Relaxed structures from a DFT study of the etch step (*O)3Si(OH) + HF(g) + NH3(g) → (*O)3SiF + H2O(g) + NH3(g) (HF replacing OH, with NH3 as the proton's relay) on amorphous SiO2 with 4.1 OH per nm²

They can include metastable forms and reference structures, such as a clean host or a free molecule. Learned potentials proposed many of the starting structures, and made any amorphous part.

A slab (FH16NO60Si29), relaxed in r2SCAN+rVV10 with the first 34 atoms held:
107
Lattice="12.0481 0 0 -0.1842 12.0409 0 0 0 25" pbc="T T F"
H 6.495 8.504 6
H 1.397 2.37 6.221
H 5.891 4.253 6.189
H 11.44 11.547 6.235
O 0.269 11.591 6.618
O 0.771 2.226 6.933
O 8.161 3.645 7.092
H 10.633 4.226 7.212
Si 6.606 3.958 7.436
Si 6.571 8.685 7.449
Si 0.771 0.764 7.654
O 7.192 10.182 7.744
H 2.94 4.14 7.884
Si 9.444 3.98 8.027
O 5.941 2.668 8.148
O 7.549 7.546 8.092
O 5.076 8.57 8.086
O 2.237 0.405 8.21
O 6.488 5.182 8.481
O 9.145 0.083 8.704
O 11.695 0.874 8.784
O 9.067 5.368 8.81
O 3.884 10.753 8.875
O 9.703 2.679 8.951
Si 7.654 6.183 8.968
Si 7.948 10.878 9.001
Si 3.326 0.06 9.347
Si 10.2 1.178 9.301
Si 4.285 9.267 9.312
O 8.806 9.659 9.647
O 2.968 8.441 9.835
O 6.863 11.426 10.101
O 5.329 9.28 10.562
O 2.308 11.819 10.685
Si 3.024 4.296 9.328
O 3.036 5.892 9.45
O 4.468 1.164 9.661
Si 5.368 2.511 9.668
O 4.387 3.743 9.993
O 1.815 3.592 10.154
O 7.317 6.419 10.535
Si 2.857 7.016 10.564
O 6.524 2.612 10.809
O 10.357 1.105 10.899
Si 9.192 9.473 11.22
O 1.411 6.755 11.254
O 11.732 3.292 11.538
O 10.669 10.007 11.525
O 4.131 7.031 11.581
O 9.034 3.194 11.742
Si 1.294 3.314 11.663
O 8.999 7.957 11.709
Si 7.108 11.493 11.706
Si 10.444 2.382 11.902
Si 4.964 8.403 11.911
O 7.972 0.862 12.039
Si 7.615 2.435 12.002
Si 7.658 7.077 11.968
Si 1.995 0.274 12.137
O 8.163 10.352 12.103
O 1.951 1.917 12.231
O 0.327 11.779 12.384
O 6.404 7.988 12.495
O 1.732 4.562 12.648
Si 1.186 6.117 12.733
O 5.86 11.333 12.724
O 3.968 9.274 12.838
Si 11.397 10.587 12.848
O 7.95 6.037 13.161
O 11.729 6.117 13.326
O 2.762 11.651 13.286
O 10.695 1.861 13.389
O 0.197 9.326 13.403
O 7.131 2.768 13.509
O 1.97 7.188 13.683
O 10.34 11.26 13.897
Si 3.365 10.277 13.954
H 3.245 3.329 14.286
Si 1.158 8.444 14.374
Si 5.956 11.288 14.376
Si 10.331 0.746 14.503
H 8.034 10.471 14.605
Si 8.282 6.416 14.725
O 9.739 7.15 14.747
H 3.116 1.768 14.786
Si 11.223 6.532 14.845
O 6.222 0.75 14.931
O 8.767 1.002 14.859
Si 7.386 1.877 14.878
O 2.28 9.493 14.871
O 7.127 10.279 14.873
O 4.565 10.7 14.932
N 2.991 2.736 15.072
H 7.057 8.272 15.163
H 1.855 2.957 15.36
O 7.143 7.333 15.383
O 0.174 7.699 15.423
F 0.664 3.185 15.617
O 8.42 5.047 15.594
H 11.798 4.48 15.734
O 11.321 0.912 15.75
H 11.803 1.765 15.81
H 3.626 2.923 15.842
O 11.15 5.23 15.792
H 9.345 4.886 15.87
H 7.547 3.711 16.081
O 7.186 2.803 16.162

A slab (FH16NO60Si29), relaxed in r2SCAN+rVV10 with the first 34 atoms held:
107
Lattice="12.0481 0 0 -0.1842 12.0409 0 0 0 25" pbc="T T F"
H 6.495 8.504 6
H 1.397 2.37 6.221
H 5.891 4.253 6.189
H 11.44 11.547 6.235
O 0.269 11.591 6.618
O 0.771 2.226 6.933
O 8.161 3.645 7.092
H 10.633 4.226 7.212
Si 6.606 3.958 7.436
Si 6.571 8.685 7.449
Si 0.771 0.764 7.654
O 7.192 10.182 7.744
H 2.94 4.14 7.884
Si 9.444 3.98 8.027
O 5.941 2.668 8.148
O 7.549 7.546 8.092
O 5.076 8.57 8.086
O 2.237 0.405 8.21
O 6.488 5.182 8.481
O 9.145 0.083 8.704
O 11.695 0.874 8.784
O 9.067 5.368 8.81
O 3.884 10.753 8.875
O 9.703 2.679 8.951
Si 7.654 6.183 8.968
Si 7.948 10.878 9.001
Si 3.326 0.06 9.347
Si 10.2 1.178 9.301
Si 4.285 9.267 9.312
O 8.806 9.659 9.647
O 2.968 8.441 9.835
O 6.863 11.426 10.101
O 5.329 9.28 10.562
O 2.308 11.819 10.685
Si 3.025 4.294 9.328
O 3.026 5.89 9.454
O 4.467 1.166 9.662
Si 5.369 2.512 9.668
O 4.391 3.747 9.992
O 1.822 3.581 10.156
O 7.318 6.418 10.535
Si 2.855 7.017 10.567
O 6.526 2.612 10.81
O 10.354 1.1 10.899
Si 9.192 9.473 11.22
O 1.409 6.762 11.26
O 11.736 3.279 11.534
O 10.67 10.007 11.527
O 4.132 7.03 11.579
O 9.036 3.192 11.743
Si 1.297 3.312 11.665
O 9.001 7.956 11.708
Si 7.108 11.492 11.706
Si 10.445 2.377 11.902
Si 4.965 8.401 11.911
O 7.973 0.861 12.04
Si 7.616 2.434 12.003
Si 7.66 7.076 11.967
Si 1.998 0.268 12.14
O 8.163 10.351 12.103
O 1.963 1.917 12.245
O 0.324 11.786 12.38
O 6.407 7.987 12.493
O 1.721 4.563 12.647
Si 1.181 6.118 12.736
O 5.86 11.335 12.725
O 3.974 9.267 12.845
Si 11.4 10.589 12.847
O 7.95 6.037 13.162
O 11.724 6.121 13.331
O 2.76 11.635 13.279
O 10.697 1.86 13.39
O 0.207 9.331 13.399
O 7.134 2.768 13.51
O 1.967 7.184 13.69
O 10.345 11.259 13.9
Si 3.368 10.272 13.958
H 2.989 2.451 14.134
Si 1.16 8.445 14.376
Si 5.956 11.29 14.377
Si 10.334 0.745 14.505
H 8.035 10.475 14.605
Si 8.277 6.423 14.725
O 9.732 7.161 14.746
Si 11.216 6.542 14.847
O 6.224 0.751 14.933
O 8.769 0.999 14.858
Si 7.39 1.877 14.879
O 2.285 9.488 14.877
O 7.129 10.281 14.872
O 4.567 10.7 14.934
N 2.975 2.798 15.091
H 3.53 3.647 15.129
H 7.054 8.281 15.16
H 1.842 3.011 15.395
O 7.134 7.341 15.376
O 0.168 7.709 15.423
O 8.415 5.058 15.6
H 3.415 2.106 15.692
F 0.647 3.206 15.656
O 11.324 0.912 15.752
H 11.796 1.769 15.822
H 11.786 4.494 15.754
O 11.138 5.246 15.801
H 9.34 4.901 15.879
H 7.551 3.714 16.08
O 7.196 2.804 16.162

A slab (FH16NO60Si29), relaxed in r2SCAN+rVV10 with the first 34 atoms held:
107
Lattice="12.0481 0 0 -0.1842 12.0409 0 0 0 25" pbc="T T F"
H 6.495 8.504 6
H 1.397 2.37 6.221
H 5.891 4.253 6.189
H 11.44 11.547 6.235
O 0.269 11.591 6.618
O 0.771 2.226 6.933
O 8.161 3.645 7.092
H 10.633 4.226 7.212
Si 6.606 3.958 7.436
Si 6.571 8.685 7.449
Si 0.771 0.764 7.654
O 7.192 10.182 7.744
H 2.94 4.14 7.884
Si 9.444 3.98 8.027
O 5.941 2.668 8.148
O 7.549 7.546 8.092
O 5.076 8.57 8.086
O 2.237 0.405 8.21
O 6.488 5.182 8.481
O 9.145 0.083 8.704
O 11.695 0.874 8.784
O 9.067 5.368 8.81
O 3.884 10.753 8.875
O 9.703 2.679 8.951
Si 7.654 6.183 8.968
Si 7.948 10.878 9.001
Si 3.326 0.06 9.347
Si 10.2 1.178 9.301
Si 4.285 9.267 9.312
O 8.806 9.659 9.647
O 2.968 8.441 9.835
O 6.863 11.426 10.101
O 5.329 9.28 10.562
O 2.308 11.819 10.685
Si 3.012 4.297 9.331
O 3.001 5.892 9.467
O 4.469 1.166 9.661
Si 5.363 2.518 9.666
O 4.384 3.752 9.985
O 1.81 3.589 10.159
O 7.327 6.399 10.544
Si 2.842 7.023 10.578
O 6.531 2.633 10.798
O 10.36 1.095 10.9
Si 9.194 9.47 11.217
O 1.404 6.793 11.294
O 10.686 9.977 11.502
O 11.736 3.277 11.555
O 4.128 7.033 11.582
O 9.055 3.193 11.75
Si 1.302 3.312 11.675
O 8.997 7.954 11.709
Si 7.115 11.5 11.705
Si 10.457 2.364 11.909
Si 4.962 8.402 11.908
O 7.981 0.873 12.007
Si 7.625 2.444 11.981
Si 7.657 7.075 11.969
Si 2.008 0.282 12.139
O 8.176 10.362 12.102
O 1.952 1.915 12.223
O 0.332 11.782 12.356
O 6.407 7.995 12.478
O 1.693 4.574 12.649
O 5.874 11.371 12.74
Si 1.173 6.121 12.761
Si 11.446 10.557 12.803
O 3.992 9.265 12.863
O 7.928 6.075 13.212
O 0.275 9.313 13.345
O 2.756 11.618 13.269
O 10.707 1.825 13.403
O 11.712 6.163 13.359
O 7.159 2.773 13.496
O 1.982 7.159 13.732
O 10.398 11.198 13.881
Si 3.374 10.282 13.96
Si 1.185 8.444 14.373
Si 5.942 11.356 14.391
Si 10.318 0.666 14.459
Si 8.216 6.599 14.74
O 9.703 7.264 14.716
H 8.039 10.675 14.746
O 8.741 0.875 14.759
Si 7.437 1.872 14.844
Si 11.175 6.617 14.853
O 2.309 9.481 14.895
O 7.138 10.368 14.903
O 4.575 10.715 14.94
O 6.222 0.808 14.969
H 7.166 8.619 15.027
O 7.128 7.672 15.265
O 0.156 7.762 15.425
O 11.232 0.767 15.785
O 11.152 5.337 15.841
O 8.193 5.356 15.781
H 7.719 3.762 15.951
O 7.525 2.816 16.122
H 10.266 5.078 16.126
H 11.219 1.579 16.295
H 5.516 7.415 16.441
H 7.821 5.579 16.706
H 4.382 6.418 17.126
N 5.183 7.008 17.315
H 6.242 6.348 17.752
H 4.891 7.755 17.932
F 7.187 5.828 17.99

A slab (FH11O59Si29), relaxed in r2SCAN+rVV10 with the first 34 atoms held:
100
Lattice="12.0481 0 0 -0.1842 12.0409 0 0 0 25" pbc="T T F"
H 6.495 8.504 6
H 1.397 2.37 6.221
H 5.891 4.253 6.189
H 11.44 11.547 6.235
O 0.269 11.591 6.618
O 0.771 2.226 6.933
O 8.161 3.645 7.092
H 10.633 4.226 7.212
Si 6.606 3.958 7.436
Si 6.571 8.685 7.449
Si 0.771 0.764 7.654
O 7.192 10.182 7.744
H 2.94 4.14 7.884
Si 9.444 3.98 8.027
O 5.941 2.668 8.148
O 7.549 7.546 8.092
O 5.076 8.57 8.086
O 2.237 0.405 8.21
O 6.488 5.182 8.481
O 9.145 0.083 8.704
O 11.695 0.874 8.784
O 9.067 5.368 8.81
O 3.884 10.753 8.875
O 9.703 2.679 8.951
Si 7.654 6.183 8.968
Si 7.948 10.878 9.001
Si 3.326 0.06 9.347
Si 10.2 1.178 9.301
Si 4.285 9.267 9.312
O 8.806 9.659 9.647
O 2.968 8.441 9.835
O 6.863 11.426 10.101
O 5.329 9.28 10.562
O 2.308 11.819 10.685
Si 3.012 4.295 9.331
O 3.004 5.891 9.464
O 4.471 1.165 9.66
Si 5.366 2.516 9.67
O 4.384 3.749 9.987
O 1.806 3.593 10.159
O 7.322 6.417 10.537
Si 2.849 7.021 10.575
O 6.529 2.626 10.81
O 10.35 1.091 10.902
Si 9.202 9.473 11.213
O 1.408 6.79 11.29
O 10.693 9.985 11.491
O 11.729 3.27 11.557
O 4.134 7.029 11.578
Si 1.297 3.308 11.673
O 9.002 7.96 11.715
Si 7.111 11.49 11.705
O 9.045 3.179 11.773
Si 10.451 2.355 11.919
Si 4.959 8.404 11.911
O 7.961 0.864 12.04
Si 7.61 2.437 12.009
Si 7.653 7.088 11.963
Si 2.016 0.282 12.143
O 8.19 10.366 12.1
O 1.953 1.915 12.219
O 0.34 11.781 12.371
O 6.407 8.002 12.488
O 1.686 4.571 12.65
O 5.87 11.313 12.726
Si 1.182 6.119 12.754
O 3.963 9.257 12.847
Si 11.437 10.567 12.802
O 7.937 6.062 13.177
O 0.246 9.308 13.348
O 2.774 11.627 13.268
O 10.718 1.815 13.408
O 11.709 6.142 13.355
O 7.14 2.768 13.522
O 1.963 7.167 13.732
O 10.369 11.205 13.864
Si 3.379 10.282 13.957
Si 1.186 8.464 14.369
Si 5.962 11.281 14.378
Si 10.31 0.669 14.474
H 8.041 10.456 14.553
Si 8.226 6.5 14.725
O 8.759 0.944 14.82
Si 11.199 6.653 14.819
O 9.701 7.206 14.76
O 6.236 0.735 14.94
Si 7.396 1.855 14.87
O 2.293 9.505 14.887
O 7.147 10.273 14.865
O 4.586 10.673 14.936
H 7.051 8.403 15.134
O 7.115 7.459 15.355
O 0.148 7.783 15.424
O 8.317 5.144 15.627
O 11.257 0.724 15.78
F 11.207 5.404 15.803
H 7.498 3.713 16.045
H 9.13 5.045 16.133
O 7.336 2.762 16.181
H 11.191 1.47 16.378

A slab (FH11O59Si29), relaxed in r2SCAN+rVV10 with the first 34 atoms held:
100
Lattice="12.0481 0 0 -0.1842 12.0409 0 0 0 25" pbc="T T F"
H 6.495 8.504 6
H 1.397 2.37 6.221
H 5.891 4.253 6.189
H 11.44 11.547 6.235
O 0.269 11.591 6.618
O 0.771 2.226 6.933
O 8.161 3.645 7.092
H 10.633 4.226 7.212
Si 6.606 3.958 7.436
Si 6.571 8.685 7.449
Si 0.771 0.764 7.654
O 7.192 10.182 7.744
H 2.94 4.14 7.884
Si 9.444 3.98 8.027
O 5.941 2.668 8.148
O 7.549 7.546 8.092
O 5.076 8.57 8.086
O 2.237 0.405 8.21
O 6.488 5.182 8.481
O 9.145 0.083 8.704
O 11.695 0.874 8.784
O 9.067 5.368 8.81
O 3.884 10.753 8.875
O 9.703 2.679 8.951
Si 7.654 6.183 8.968
Si 7.948 10.878 9.001
Si 3.326 0.06 9.347
Si 10.2 1.178 9.301
Si 4.285 9.267 9.312
O 8.806 9.659 9.647
O 2.968 8.441 9.835
O 6.863 11.426 10.101
O 5.329 9.28 10.562
O 2.308 11.819 10.685
Si 3.011 4.294 9.331
O 3.003 5.891 9.462
O 4.47 1.165 9.661
Si 5.366 2.516 9.67
O 4.382 3.748 9.986
O 1.804 3.593 10.159
O 7.323 6.421 10.537
Si 2.85 7.021 10.574
O 6.53 2.629 10.807
O 10.348 1.089 10.902
Si 9.199 9.476 11.214
O 1.409 6.791 11.289
O 10.687 9.997 11.496
O 11.728 3.267 11.559
O 4.136 7.027 11.575
Si 1.295 3.309 11.674
O 9.002 7.963 11.716
Si 7.108 11.49 11.705
O 9.045 3.175 11.782
Si 10.451 2.35 11.924
Si 4.96 8.402 11.909
O 7.955 0.864 12.037
Si 7.607 2.438 12.012
Si 7.655 7.088 11.964
Si 2.018 0.285 12.141
O 8.188 10.369 12.103
O 1.955 1.917 12.221
O 0.343 11.785 12.377
O 6.406 8 12.49
O 1.687 4.572 12.649
O 5.866 11.307 12.726
Si 1.183 6.12 12.753
O 3.957 9.255 12.842
Si 11.434 10.573 12.805
O 7.942 6.057 13.172
O 0.245 9.311 13.344
O 2.773 11.63 13.271
O 10.725 1.804 13.408
O 11.711 6.148 13.354
O 7.125 2.768 13.52
O 1.966 7.171 13.729
O 10.392 11.212 13.895
Si 3.379 10.281 13.952
Si 1.185 8.464 14.364
Si 5.961 11.276 14.379
Si 10.297 0.685 14.493
H 8.038 10.451 14.568
Si 8.236 6.476 14.725
O 8.742 0.95 14.804
Si 11.201 6.654 14.821
O 9.702 7.203 14.755
O 6.224 0.731 14.936
Si 7.378 1.857 14.871
O 2.284 9.515 14.883
O 7.141 10.265 14.868
O 4.583 10.665 14.935
H 7.042 8.36 15.146
O 7.116 7.418 15.367
O 0.147 7.791 15.422
O 8.345 5.113 15.611
F 11.217 5.407 15.802
O 11.115 0.881 15.869
H 11.931 0.408 16.026
H 7.494 3.702 16.066
H 9.18 4.971 16.069
O 7.287 2.758 16.182
